Relaxed structures: amorphous SiO2/HfO2 with an oxide layer of 50% Mo and 50% Pa

Each slab has the added oxide between SiO2 below and HfO2 above. Learned potentials melted, quenched and relaxed it. DFT then relaxed only its middle, for up to 12 steps.

A slab (Hf24Mo4O118Pa4Si24), relaxed in r2SCAN:
174
Lattice="10.5 0 0 0 10.5 0 0 0 30" pbc="T T F"
O 5.556 5.339 5.116
O 2.915 6.08 5.143
O 4.749 7.971 5.237
O 3.831 10.454 5.156
O 6.627 9.704 5.259
O 1.243 9.675 5.39
Si 4.431 6.442 5.622
O 7.293 3.114 5.668
O 9.223 9.119 5.658
Si 5.069 9.499 5.695
O 1.045 4.351 5.777
O 0.517 7.113 5.775
Si 2.395 0.167 5.954
O 1.891 1.73 6.009
Si 1.555 5.878 6.032
O 9.864 2.401 6.08
Si 6.113 4.17 6.115
Si 0.204 8.68 6.167
Si 7.862 9.688 6.336
Si 0.844 2.901 6.513
Si 8.362 2.306 6.646
O 4.822 3.277 6.587
O 8.015 0.734 6.825
O 4.457 6.346 7.236
O 5.171 9.845 7.294
O 2.683 10.059 7.441
O 6.718 4.893 7.453
O 1.917 5.953 7.614
O 7.599 8.615 7.551
O 0.293 8.938 7.774
O 8.348 3.036 8.117
O 0.941 3.118 8.127
Si 4.509 2.993 8.166
Si 3.371 5.82 8.298
Si 4.021 10.445 8.276
O 3.85 1.557 8.365
Si 7.117 3.914 8.697
O 3.652 4.265 8.716
O 5.89 2.912 9
Si 7.662 8.541 9.17
Si 0.263 8.607 9.342
O 3.569 6.82 9.528
Si 0.737 3.144 9.747
O 6.84 7.263 9.72
O 9.193 8.454 9.739
O 4.128 9.829 9.728
O 0.952 7.244 9.845
O 7.052 9.86 9.875
O 7.391 4.753 10.041
O 1.018 9.871 10.009
O 1.77 2.003 10.332
O 9.801 2.617 10.323
O 0.913 4.648 10.341
Si 6.753 6.046 10.797
Si 1.452 0.557 11.014
Si 1.025 6.127 11.037
Si 3.861 6.752 11.112
O 5.204 5.853 11.276
Si 4.154 9.793 11.342
Si 7.115 10.276 11.45
O 7.957 1.151 11.535
Si 9.414 1.83 11.692
O 4.102 8.227 11.747
O 2.789 0.073 11.825
O 2.502 6.148 11.76
O 5.543 10.431 11.901
O 0.133 0.739 11.961
O 7.615 6.356 12.112
O 10.417 6.608 12.106
O 7.92 9.176 12.34
Hf 8.882 7.561 12.92
O 9.367 2.768 12.991
O 0.552 4.623 14.163
O 10.482 8.759 14.247
O 7.102 2.288 14.56
O 2.89 9.586 14.628
O 0.644 1.151 14.705
O 8.326 7.181 14.845
Mo 1.204 9.99 14.844
Pa 9.289 2.801 15.104
O 5.145 0.556 15.254
O 3.076 4.905 15.449
Mo 1.299 4.83 15.684
O 8.782 4.453 15.786
O 6.119 5.657 15.916
Si 7.111 6.895 15.928
O 6.148 8.22 15.858
Mo 6.27 1.715 16.03
O 0.727 3.412 16.528
O 0.739 6.405 16.479
O 0.993 9.566 16.546
O 5.413 3.122 16.639
Pa 9.862 8.05 16.629
Pa 4.537 9.278 16.6
O 8.086 1.701 16.732
O 8.775 9.68 16.803
Hf 4.489 5.184 16.922
O 3.685 7.093 17.169
O 8.045 6.939 17.285
O 3.29 0.045 17.39
O 6.176 0.173 17.459
O 3.159 3.68 17.785
Pa 7.99 0.199 18.679
O 9.821 8.277 18.837
O 4.626 5.557 18.925
O 4.468 8.854 19.049
O 1.751 1.783 19.084
O 9.489 1.886 19.06
O 6.934 2.103 19.064
O 7.207 8.707 19.149
O 1.919 8.752 19.109
O 7.125 5.21 19.158
O 9.641 5.218 19.201
O 4.165 1.818 19.338
Hf 3.095 7.051 19.339
O 2.116 5.165 19.378
Hf 3.006 10.474 19.449
Mo 2.836 3.261 19.451
Hf 8.236 6.907 19.452
Hf 8.263 3.585 19.565
O 6.735 0.132 20.63
Hf 0.247 1.642 20.63
Hf 5.669 5.323 20.637
Hf 0.398 8.729 20.584
Hf 5.736 8.816 20.642
Hf 5.666 1.842 20.666
Hf 0.485 5.286 20.673
O 1.529 7.038 20.835
O 1.5 0.01 20.853
O 1.468 3.408 20.855
O 4.119 3.666 20.939
O 6.783 7.016 20.925
O 9.483 10.435 20.919
O 6.754 3.573 21.043
O 4.24 7.05 21.038
O 9.479 3.463 21.149
O 9.492 7.044 21.101
O 4.252 10.452 21.106
O 0.1 1.764 22.748
O 5.351 1.764 22.746
O 5.352 5.266 22.748
O 5.352 8.762 22.749
O 0.102 5.264 22.75
O 0.105 8.759 22.753
O 2.824 1.772 22.942
O 8.073 1.763 22.94
O 2.822 5.275 22.944
O 8.074 5.267 22.944
O 2.824 8.769 22.943
O 8.076 8.764 22.943
Hf 3.939 0.02 23.229
Hf 9.19 0.014 23.231
Hf 3.939 3.523 23.23
Hf 9.189 3.515 23.23
Hf 3.941 7.021 23.232
Hf 9.193 7.016 23.235
Hf 1.353 1.77 24.332
Hf 6.601 1.763 24.33
Hf 1.353 5.271 24.336
Hf 6.604 5.265 24.333
Hf 1.356 8.768 24.337
Hf 6.605 8.764 24.333
O 0.058 0.02 24.705
O 5.306 0.018 24.704
O 0.058 3.521 24.706
O 5.307 3.519 24.704
O 0.062 7.015 24.711
O 5.312 7.016 24.706
O 2.5 0.022 24.754
O 7.749 0.014 24.755
O 2.5 3.522 24.756
O 7.749 3.512 24.754
O 2.505 7.022 24.763
O 7.754 7.016 24.761

A slab (Hf24Mo4O118Pa4Si24), relaxed in r2SCAN:
174
Lattice="10.5 0 0 0 10.5 0 0 0 30" pbc="T T F"
O 7.792 6.409 5.177
O 9.318 0.576 5.29
O 6.5 4.325 5.33
O 5.131 6.697 5.285
O 0.735 9.336 5.314
O 4.4 3.028 5.367
O 9.634 3.344 5.46
O 7.236 1.981 5.615
O 1.735 3.892 5.552
O 2.828 7.731 5.574
O 10.344 5.91 5.668
Si 6.416 5.857 5.751
Si 5.953 2.95 5.931
O 9.013 8.357 5.93
Si 8.843 1.992 5.95
Si 9.833 9.723 6.026
Si 0.259 4.372 6.071
Si 9.035 6.769 6.132
Si 2.049 9.017 6.172
Si 3.193 3.701 6.28
O 2.794 10.474 6.279
Si 3.943 6.858 6.387
O 3.531 5.275 6.761
O 3.059 2.506 7.402
O 6.294 5.914 7.381
O 9.304 1.963 7.519
O 5.747 2.725 7.52
Si 2.815 0.906 7.632
O 4.352 7.884 7.623
O 9.842 10.011 7.627
O 0.318 4.396 7.698
O 8.743 6.346 7.705
O 1.593 8.544 7.654
O 1.346 0.961 8.323
Si 10.226 0.905 8.353
O 3.918 0.04 8.517
Si 7.461 5.685 8.483
O 7.516 4.09 8.8
Si 4.308 8.972 8.867
Si 6.282 3.005 9.014
O 1.572 6.352 9.042
Si 0.64 5.034 9.134
Si 1.667 7.96 9.15
O 5.749 8.991 9.63
O 6.961 1.778 9.838
O 7.085 6.422 9.848
O 3.1 8.384 9.788
O 9.826 1.076 9.889
O 4.916 3.315 9.899
O 1.349 3.855 9.981
O 9.83 5.499 9.997
O 0.462 8.653 9.955
O 8.361 8.995 10.443
Si 6.792 9.06 10.87
Si 9.847 8.773 11.102
Si 4.37 2.756 11.347
Si 6.88 6.201 11.443
Si 9.965 1.182 11.49
Si 7.004 1.541 11.452
O 3.812 1.238 11.617
Si 1.412 3.617 11.59
Si 9.77 5.777 11.607
O 6.562 10.469 11.696
O 5.476 5.543 11.831
O 0.678 2.176 11.919
O 3.058 3.628 11.851
O 9.94 7.375 11.933
O 6.635 7.789 11.917
O 8.511 1.746 12.016
O 8.215 5.488 12.045
O 10.142 10.122 11.999
O 5.858 2.504 12.15
O 0.409 4.783 12.229
O 4.317 9.034 12.196
O 2.569 6.656 12.325
Pa 4.241 6.985 13.002
Pa 4.277 0.111 13.399
O 1.851 0.019 13.883
O 2.01 3.983 14.286
O 6.158 6.255 14.346
O 6.217 0.463 14.496
O 3.931 8.855 14.659
O 0.303 8.345 14.811
O 9.776 0.529 15.062
O 3.347 6.316 15.078
Mo 0.733 10.005 15.121
O 3.66 1.432 15.332
Mo 1.856 5.201 15.447
O 0.142 5.707 15.356
O 7.122 8.426 15.41
Pa 7.577 10.243 15.919
Mo 6.557 6.482 16.026
O 8.296 6.36 16.522
Hf 3.406 8.054 16.457
O 1.877 9.78 16.608
O 5.955 4.903 16.716
O 1.736 7.028 16.839
Hf 10.213 7.232 16.773
O 9.31 9.15 16.804
O 5.175 10.06 16.835
Mo 4.337 1.087 16.923
O 5.259 7.377 16.904
O 2.102 4.314 16.974
O 5.494 2.311 17.371
O 7.702 0.515 18.026
O 3.191 0.837 18.318
O 10.252 5.963 18.431
O 3.348 8.503 18.516
O 7.426 3.271 18.634
Hf 5.479 4.284 18.579
O 7.572 8.351 18.642
O 0.207 0.554 18.661
O 0.264 8.431 18.674
O 3.627 3.266 18.817
O 0.187 3.447 18.912
Hf 9.048 9.693 18.876
Hf 2.02 4.47 19.017
O 4.069 5.72 19.048
Hf 1.822 9.843 18.954
Hf 8.882 4.59 19.212
O 6.898 5.595 19.286
Pa 7.112 1.691 20.05
Hf 3.613 7.324 20.141
O 5.305 0.678 20.164
Hf 0.204 1.887 20.228
Hf 7.273 7.298 20.228
Hf 3.667 1.863 20.279
O 1.852 6.029 20.27
Hf 0.15 7.124 20.258
O 8.924 0.656 20.42
O 1.97 0.707 20.494
O 5.472 3.235 20.596
O 1.951 3.237 20.723
O 8.937 3.198 20.728
O 9.005 5.966 20.652
O 5.426 8.057 20.683
O 1.909 8.548 20.68
O 9.041 8.531 20.712
O 0.196 2.065 22.375
O 3.693 2.066 22.375
O 7.194 2.067 22.376
O 0.196 7.317 22.367
O 3.696 7.318 22.367
O 7.197 7.318 22.368
O 0.196 4.592 22.565
O 3.692 4.592 22.562
O 7.194 4.594 22.564
O 0.195 9.844 22.564
O 3.7 9.845 22.564
O 7.199 9.846 22.561
Hf 1.948 8.729 22.847
Hf 5.449 8.729 22.848
Hf 1.944 3.475 22.857
Hf 5.443 3.478 22.854
Hf 8.944 3.477 22.856
Hf 8.946 8.729 22.85
Hf 0.196 0.812 23.958
Hf 3.698 0.812 23.957
Hf 7.197 0.813 23.958
Hf 0.197 6.065 23.952
Hf 3.695 6.065 23.95
Hf 7.196 6.066 23.952
O 1.943 2.105 24.333
O 5.441 2.11 24.331
O 8.947 2.108 24.331
O 1.944 7.358 24.32
O 5.446 7.36 24.322
O 8.948 7.358 24.324
O 1.946 4.915 24.382
O 5.443 4.92 24.376
O 8.944 4.917 24.379
O 1.948 10.163 24.377
O 5.451 10.166 24.38
O 8.944 10.164 24.382

A slab (Hf24Mo4O118Pa4Si24), relaxed in r2SCAN:
174
Lattice="10.5 0 0 0 10.5 0 0 0 30" pbc="T T F"
O 3.676 7.601 5.114
O 3.082 10.198 5.248
O 5.307 5.463 5.329
O 2.122 2.226 5.411
O 2.661 4.949 5.404
O 0.123 4.007 5.606
O 5.762 9.239 5.621
Si 3.829 6.07 5.711
O 0.396 0.261 5.839
Si 4.127 9.036 5.793
O 7.866 4.524 5.863
O 7.292 7.121 5.854
O 8.358 9.813 5.918
Si 1.979 0.696 5.987
O 8.884 2.026 5.964
Si 1.704 3.715 5.967
Si 6.698 5.622 6.21
Si 9.169 3.607 6.288
Si 7.172 8.71 6.287
Si 9.377 0.523 6.416
O 3.804 6.419 7.294
O 4.008 9.13 7.41
O 2.336 0.606 7.581
O 1.901 3.538 7.57
O 6.119 5.39 7.762
O 9.402 3.874 7.873
O 7.287 8.563 7.921
O 9.405 0.626 8.043
O 8.967 6.445 8.157
Si 3.455 10.267 8.405
Si 4.685 5.792 8.485
Si 9.754 5.168 8.778
O 0.86 5.498 8.83
Si 8.414 7.812 8.831
O 4.608 0.813 8.928
Si 2.005 4.322 8.992
O 3.592 4.723 9.145
O 7.274 0.289 9.395
O 9.731 8.556 9.418
Si 8.777 0.918 9.481
O 4.923 6.862 9.693
O 2.746 9.597 9.682
Si 5.817 0.722 10.017
O 8.578 2.41 10.074
O 7.587 7.298 10.112
O 9.152 5.06 10.249
O 1.447 3.529 10.316
O 9.809 0.304 10.581
O 6.032 2.241 10.573
Si 9.996 9.246 10.875
O 5.577 10.199 11.245
Si 7.474 2.431 11.291
Si 4.727 7.064 11.295
Si 2.571 9.351 11.262
O 0.973 8.986 11.5
Si 7.69 7.51 11.686
O 3.495 8.064 11.655
Si 8.833 4.843 11.798
O 3.657 2.903 11.924
Si 1.125 3.634 11.934
O 4.513 5.587 11.919
O 8.74 8.776 11.87
O 7.569 3.859 12.025
O 6.089 7.652 12.049
O 2.956 0.183 12.114
O 7.75 1.19 12.298
O 10.172 4.211 12.392
O 8.359 6.255 12.468
Si 3.691 4.396 12.622
O 2.116 4.769 12.585
O 1.246 2.193 12.671
Si 3.47 1.559 12.855
Pa 6.478 10.239 13.265
O 5.085 1.44 13.353
O 4.299 4.133 14.099
O 7.244 8.55 14.187
O 2.932 1.627 14.397
O 4.613 9.501 14.439
Pa 0.78 1.379 14.793
O 6.762 4.864 14.81
O 7.119 1.157 14.964
O 9.578 2.418 15.076
Pa 5.57 2.964 15.297
O 9.477 6.352 15.366
Pa 7.216 6.697 15.507
O 2.005 10.021 15.665
O 9.662 0.05 15.807
O 2.516 5.998 15.89
Mo 3.773 10.135 15.871
Mo 8.466 1.267 16.338
O 4.589 1.151 16.358
O 5.127 6.471 16.414
O 0.516 4.42 16.643
O 1.221 1.968 16.651
O 7.055 2.96 16.736
O 4.219 3.862 16.93
Mo 9.917 5.729 16.966
O 7.678 8.012 16.968
Mo 3.673 5.681 17.054
O 4.209 8.995 17.137
O 8.116 5.353 17.297
O 7.641 0.181 17.447
O 0.317 7.106 17.709
O 9.231 2.295 17.802
Hf 0.922 3.01 18.317
O 3.264 6.828 18.48
O 2.708 1.941 18.747
Hf 7.652 3.556 18.672
O 2.471 4.506 18.707
O 5.831 4.75 18.836
Hf 7.676 8.955 18.769
O 5.986 2.268 18.899
O 9.817 4.573 18.875
O 9.591 9.979 18.852
O 2.381 9.531 19.042
O 5.842 9.988 19
Hf 4.245 3.222 19.166
Hf 0.533 8.627 19.186
O 6.235 7.561 19.338
Hf 4.339 8.604 19.281
O 9.042 7.588 19.649
O 0.597 1.878 20.023
Hf 2.484 0.67 20.337
O 7.968 2.103 20.269
Hf 9.474 0.771 20.427
Hf 6.07 0.888 20.39
Hf 2.524 5.849 20.371
Hf 5.872 5.948 20.411
Hf 9.695 5.854 20.438
O 0.965 7.133 20.415
O 4.24 1.863 20.693
O 7.768 4.972 20.69
O 4.146 7.139 20.738
O 4.217 4.571 20.823
O 7.739 9.992 20.808
O 0.691 9.922 20.903
O 4.176 9.884 20.878
O 0.857 4.683 20.954
O 2.507 0.579 22.523
O 6.008 0.582 22.517
O 9.498 0.582 22.519
O 2.509 5.831 22.527
O 6.012 5.834 22.529
O 9.501 5.832 22.531
O 2.512 3.302 22.716
O 6.009 3.305 22.721
O 9.507 3.306 22.719
O 2.511 8.552 22.718
O 6.013 8.552 22.721
O 9.509 8.552 22.718
Hf 0.76 4.419 23.008
Hf 4.261 4.419 23.009
Hf 7.758 4.422 23.012
Hf 0.759 9.667 23.004
Hf 4.263 9.666 23.002
Hf 7.76 9.668 23.003
Hf 2.51 1.83 24.106
Hf 6.008 1.828 24.105
Hf 9.506 1.831 24.105
Hf 2.511 7.082 24.11
Hf 6.012 7.081 24.115
Hf 9.509 7.082 24.114
O 0.752 0.534 24.475
O 4.262 0.532 24.475
O 7.755 0.535 24.477
O 0.761 2.975 24.528
O 4.257 2.974 24.535
O 7.758 2.977 24.535
O 0.761 5.785 24.482
O 4.26 5.784 24.484
O 7.757 5.785 24.493
O 0.76 8.228 24.533
O 4.261 8.227 24.533
O 7.763 8.23 24.537

A slab (Hf24Mo4O118Pa4Si24), relaxed in r2SCAN:
174
Lattice="10.5 0 0 0 10.5 0 0 0 30" pbc="T T F"
O 2.317 4.683 5.042
O 4.77 3.497 5.236
O 10.159 4.002 5.205
O 4.715 6.122 5.313
O 7.372 3.883 5.594
Si 3.841 4.795 5.635
O 1.594 2.268 5.816
Si 1.159 3.825 5.831
O 6.919 7.622 5.846
O 6.469 1.469 6.068
Si 6.066 3.047 6.119
O 2.811 0.039 6.188
Si 8.874 3.632 6.156
O 8.157 9.908 6.189
Si 5.41 7.195 6.323
O 8.982 2.022 6.45
O 4.389 8.449 6.391
O 9.612 7.793 6.603
Si 7.846 0.887 6.745
Si 8.081 8.376 6.73
Si 2.26 1.358 6.965
Si 3.17 9.232 7.082
O 3.602 4.779 7.234
O 1.856 8.238 7.248
O 1.033 4.197 7.417
O 8.996 4.578 7.479
O 5.712 3.369 7.691
Si 0.318 7.854 7.724
O 3.384 2.216 7.777
O 5.585 6.609 7.838
O 1.217 0.791 8.068
Si 4.162 3.597 8.176
O 7.768 0.681 8.331
Si 10.361 4.846 8.332
O 7.567 8.204 8.29
O 0.245 6.421 8.497
O 3.718 9.927 8.458
O 10.392 9.069 8.7
Si 6.437 7.239 9.033
Si 0.59 10.414 9.289
O 5.583 0.664 9.626
Si 7.031 1.344 9.676
O 4.498 4.093 9.689
Si 4.749 9.783 9.727
O 10.422 4.146 9.78
O 6.712 5.822 9.849
O 5.566 8.373 9.795
O 6.946 2.985 9.891
O 10.193 0.864 10.247
Si 6.052 4.332 10.258
O 1.65 9.803 10.32
O 7.789 0.769 10.995
O 4.013 9.837 11.142
Si 9.256 1.151 11.535
Mo 10.191 4.37 11.628
O 9.237 5.731 11.56
Si 2.518 10.239 11.585
O 9.283 2.796 11.758
O 5.925 4.413 11.867
O 1.532 4.584 11.938
O 2.41 1.258 12.176
O 4.103 6.192 12.528
O 1.404 7.219 12.729
O 9.703 0.544 12.983
Si 5.546 5.485 13.022
Mo 2.354 5.884 13.044
O 2.206 9.552 13.018
O 6.693 6.612 13.108
O 10.085 4.46 13.663
O 4.578 0.906 13.78
O 7.545 1.634 13.814
O 6.739 9.186 13.818
Mo 2.838 0.609 14.029
Si 7.197 7.696 14.232
Si 8.946 1.067 14.373
O 5.185 4.765 14.415
O 8.851 7.571 14.372
Hf 6.289 0.393 14.711
O 2.223 5.552 14.724
O 2.019 1.906 14.935
O 7.695 4.244 14.88
O 9.792 2.246 15.13
Mo 9.369 4.117 15.263
O 2.901 9.89 15.302
O 8.479 0.088 15.573
O 6.407 7.275 15.601
Si 9.717 7.426 15.768
O 5.613 2.17 15.999
O 9.657 5.783 16.036
O 0.825 7.603 16.112
O 0.717 3.862 16.236
Pa 5.746 4.256 16.426
O 5.715 10.078 16.477
O 0.593 0.073 16.611
O 8.893 8.274 16.822
Hf 1.261 1.996 16.926
O 3.785 4.874 16.92
O 3.675 7.973 17.058
O 8.414 3.615 17.204
Pa 1.706 5.412 17.24
O 3.064 1.085 17.375
Pa 2.087 9.222 17.367
Pa 5.812 8.098 17.538
O 6.899 5.695 17.687
Hf 9.091 10.099 17.668
Hf 5.07 1.128 17.752
O 7.52 1.104 18.004
O 9.983 1.703 18.135
Si 8.484 2.374 18.288
O 5.53 3.056 18.41
O 1.855 3.405 18.443
O 10.206 5.379 18.602
O 0.235 9.119 18.578
O 7.521 8.907 18.686
O 1.933 6.699 18.857
O 5.018 9.928 18.889
Hf 8.211 5.172 19.04
O 5.115 6.867 19.003
O 2.461 9.996 19.515
O 8.063 3.235 19.627
O 9.162 10.334 20.027
O 3.834 1.821 20.168
Hf 0.423 6.465 20.212
O 8.851 6.829 20.154
Hf 2.285 3.12 20.424
Hf 0.641 10.141 20.368
Hf 5.559 3.081 20.452
Hf 8.106 8.71 20.542
O 3.85 4.484 20.58
Hf 4.27 10.093 20.72
Hf 4.566 6.44 20.806
O 6.334 4.992 20.903
O 1.143 1.494 21.01
O 1.074 4.79 21.009
O 3.744 8.221 21
O 6.053 1.234 21.071
O 0.648 8.29 21.095
O 6.264 8.403 21.083
O 2.538 3.071 22.67
O 7.789 3.069 22.673
O 2.534 6.579 22.668
O 7.786 6.568 22.672
O 2.54 10.07 22.666
O 7.792 10.063 22.674
O 0.013 3.072 22.861
O 5.266 3.07 22.867
O 0.01 6.572 22.861
O 5.261 6.57 22.864
O 0.015 10.071 22.86
O 5.266 10.069 22.866
Hf 1.13 8.322 23.15
Hf 1.131 1.321 23.151
Hf 6.381 1.319 23.159
Hf 1.127 4.823 23.152
Hf 6.378 4.822 23.158
Hf 6.379 8.32 23.157
Hf 3.794 3.069 24.254
Hf 9.046 3.069 24.254
Hf 3.791 6.571 24.252
Hf 9.044 6.57 24.254
Hf 3.794 10.068 24.251
Hf 9.049 10.067 24.253
O 2.502 1.322 24.622
O 7.755 1.321 24.629
O 2.498 4.825 24.623
O 7.752 4.822 24.628
O 2.501 8.326 24.623
O 7.752 8.319 24.63
O 4.942 1.319 24.68
O 10.195 1.318 24.674
O 4.939 4.82 24.68
O 10.192 4.821 24.677
O 4.942 8.318 24.679
O 10.194 8.32 24.677

A slab (Hf24Mo4O118Pa4Si24), relaxed in r2SCAN:
174
Lattice="10.5 0 0 0 10.5 0 0 0 31" pbc="T T F"
O 1.498 8.148 5.477
O 4.139 8.991 5.606
O 9.318 9.075 5.579
O 6.758 9.815 5.846
O 3.448 6.298 5.896
Si 2.994 7.885 6.08
Si 0.307 8.926 6.268
O 0.81 10.486 6.371
Si 5.265 9.789 6.532
Si 8.231 9.89 6.505
O 5.073 0.924 6.707
O 8.931 0.849 6.896
O 4.364 3.748 6.937
O 0.397 2.699 7.149
Si 3.603 5.219 7.157
Si 0.012 1.104 7.259
Si 4.455 2.186 7.544
O 2.082 4.79 7.588
O 2.952 1.601 7.742
O 2.825 8.132 7.687
O 10.45 8.149 7.686
O 5.263 8.869 7.91
O 8.076 9.159 7.938
Si 1.056 3.74 8.258
O 4.382 6.175 8.265
O 8.307 6.559 8.357
Si 4.171 7.804 8.546
Si 9.045 8.014 8.516
O 0.596 0.721 8.757
O 5.297 2.321 8.943
Si 2.056 1.378 9.075
O 6.665 4.502 9.058
O 10.365 4.466 9.064
O 1.807 2.939 9.468
Si 7.586 5.753 9.584
Si 6.035 3.305 9.962
O 9.441 8.135 10.072
O 3.999 8.177 10.083
O 2.728 0.584 10.272
O 6.599 6.699 10.472
O 7.214 2.392 10.645
Si 10.221 4.758 10.646
O 8.706 5.333 10.694
O 5.423 0.321 10.996
O 8.006 10.029 11.014
O 5.052 3.794 11.149
O 0.907 5.734 11.154
Si 8.955 8.793 11.446
Mo 6.877 0.845 11.649
O 10.299 3.459 11.604
Si 3.924 8.245 11.697
Si 2.829 0.602 11.891
O 2.979 7.03 12.129
Si 6.651 7.072 12.061
O 5.394 8.027 12.335
O 10.216 9.281 12.308
O 3.354 9.631 12.287
O 3.673 1.882 12.38
Si 2.015 5.783 12.351
O 8.041 7.843 12.36
Si 4.15 3.428 12.473
O 2.87 4.418 12.455
O 1.383 0.798 12.587
O 9.313 1.237 12.555
Si 9.45 2.838 12.816
O 7.988 3.534 12.873
Si 10.486 0.188 13.068
O 6.615 5.802 13.067
O 6.577 1.081 13.324
Si 7.749 4.881 13.749
O 9.152 5.693 13.694
O 1.244 6.052 13.739
O 5.022 3.545 13.837
O 10.107 2.992 14.283
Si 10.404 6.139 14.589
O 10.392 10.487 14.65
O 7.507 4.35 15.273
O 10.137 7.52 15.346
O 3.376 8.672 15.437
Pa 5.782 2.797 15.727
O 0.054 5.152 15.888
O 7.761 9.611 15.889
O 3.476 2.829 16.046
Hf 9.672 9.333 16.058
Pa 9.569 3.234 16.325
O 5.54 0.982 16.516
O 7.876 1.973 16.505
O 0.757 1.874 16.831
Mo 2.738 9.05 16.944
O 2.849 0.316 17.125
O 2.216 6.726 17.171
O 0.927 8.915 17.161
Hf 7.22 0.203 17.399
Mo 2.418 2.386 17.373
O 5.725 3.611 17.68
Pa 0.449 6.492 17.801
O 9.275 10.332 17.834
O 1.808 4.019 17.913
O 6.051 9.033 17.86
O 9.409 4.22 18.078
O 9.232 7.643 18.136
O 5.593 6.319 18.51
O 3.574 8.435 18.481
O 3.179 2.245 19.006
Mo 5.509 7.917 19.096
O 7.54 0.04 19.627
Hf 5.947 4.006 19.579
O 7.606 2.688 19.695
O 0.821 7.811 19.717
Pa 9.334 9.216 19.738
O 0.404 2.629 19.91
O 0.524 5.245 19.899
O 3.966 4.759 20.045
O 7.584 5.198 19.952
O 0.729 10.338 19.996
O 3.897 10.41 20.017
Hf 2.126 3.786 20.087
Hf 9.229 3.804 20.186
O 6.992 7.922 20.216
Hf 2.454 9.112 20.402
O 4.426 7.856 20.66
O 5.527 2.506 20.969
Hf 7.412 1.248 21.274
Hf 0.497 1.27 21.45
O 9.307 7.662 21.383
Hf 4.086 1.166 21.454
O 2.336 2.37 21.53
Hf 3.88 6.159 21.543
Hf 7.638 6.429 21.497
Hf 0.54 6.556 21.459
O 9.171 2.39 21.684
O 9.216 10.394 21.733
O 2.27 7.572 21.765
O 2.142 5.05 21.9
O 9.282 5.153 21.908
O 5.789 5.483 21.911
O 5.815 0.112 22.013
O 2.244 10.354 22.012
O 0.506 1.088 23.599
O 3.991 1.081 23.593
O 7.511 1.083 23.598
O 0.507 6.337 23.593
O 4.007 6.333 23.597
O 7.489 6.336 23.598
O 0.501 3.814 23.796
O 4 3.804 23.78
O 7.495 3.81 23.786
O 0.506 9.06 23.786
O 4.004 9.056 23.788
O 7.507 9.06 23.796
Hf 2.254 4.927 24.077
Hf 5.746 4.929 24.081
Hf 9.248 4.925 24.079
Hf 2.255 10.178 24.079
Hf 5.754 10.171 24.077
Hf 9.257 10.179 24.085
Hf 0.502 2.341 25.182
Hf 3.998 2.34 25.174
Hf 7.498 2.343 25.176
Hf 0.506 7.593 25.176
Hf 4.003 7.59 25.18
Hf 7.502 7.589 25.182
O 5.748 1.049 25.541
O 2.255 6.3 25.548
O 9.251 6.3 25.545
O 2.25 1.049 25.554
O 9.256 1.051 25.556
O 2.255 3.492 25.605
O 5.745 3.49 25.605
O 9.244 3.49 25.604
O 5.748 6.298 25.559
O 2.253 8.742 25.606
O 5.752 8.74 25.608
O 9.258 8.74 25.608
